Relaxed surfaces of ZrV3O9 (Cc)

Miller indices refer to the conventional cell with roughly a = 15.0 Å, b = 7.3 Å, c = 10.7 Å, beta = 126.8°. A slab's termination, or an adsorbate's site, needn't be the most stable one. Unless it was free, the lattice is the bulk crystal's, which may come from another functional.

A (010) slab (54 O, 18 V and 6 Zr atoms, net moment 6 μB), relaxed in r2SCAN+U with the first 30 atoms held:
78
Lattice="10.4944 0 0 1.7831 11.7341 0 0 0 25.6728" pbc="T T F"
O 6.876 2.356 9.387
Zr 1.783 11.732 9.747
Zr 0.891 5.865 9.84
O 7.768 8.223 10.2
O 5.369 9.667 10.355
O 8.607 0.31 10.532
O 2.781 5.511 10.712
O 2.048 9.959 10.828
V 7.467 1.512 10.916
V 3.905 4.265 10.858
O 11.186 7.567 11.01
O 0.897 1.07 11.274
V 6.605 8.847 11.282
O 10.465 4.724 11.371
O 3.138 2.886 11.513
O 8.386 2.886 11.663
O 5.217 4.724 11.805
O 6.144 1.07 11.902
V 1.358 8.847 11.894
O 5.939 7.567 12.166
V 2.219 1.512 12.26
V 9.153 4.265 12.318
O 7.295 9.959 12.348
O 8.029 5.511 12.464
O 3.36 0.31 12.645
O 10.616 9.667 12.821
O 2.521 8.223 12.976
Zr 6.139 5.865 13.336
Zr 7.03 11.732 13.429
O 1.629 2.356 13.789
O 0.595 3.037 6.38
O 3.597 6.211 6.373
O 8.311 11.697 6.657
Zr 4.642 1.01 6.884
O 5.632 2.646 6.956
O 2.952 1.864 7.215
V 9.58 10.723 7.306
O 7.34 7.253 7.647
V 1.373 2.746 7.725
V 3.505 7.094 7.685
O 4.641 8.602 7.81
O 9.27 9.089 7.824
O 6.037 11.103 8.035
O 10.964 11.303 8.038
O 7.03 4.759 8.133
V 6.081 3.536 8.429
O 0.474 1.57 8.636
O 2.011 7.046 8.557
V 8.503 7.672 8.622
O 1.376 4.194 8.701
V 4.863 10.037 8.7
O 3.417 10.817 8.724
O 9.605 6.405 8.899
O 4.548 3.989 9.231
O 9.797 3.99 13.945
O 4.356 6.402 14.276
O 5.721 1.57 14.54
O 6.624 4.194 14.475
V 10.109 10.034 14.476
O 8.664 10.816 14.452
O 7.256 7.045 14.62
V 3.255 7.67 14.554
V 0.832 3.533 14.75
O 1.782 4.753 15.053
O 11.283 11.1 15.143
O 5.716 11.301 15.138
O 9.887 8.598 15.364
O 4.024 9.087 15.351
V 6.62 2.746 15.451
V 8.752 7.092 15.49
O 2.09 7.252 15.527
V 4.332 10.721 15.869
O 8.197 1.862 15.963
O 10.877 2.64 16.221
Zr 9.886 1.005 16.295
O 3.062 11.692 16.52
O 5.84 3.037 16.795
O 8.843 6.21 16.804
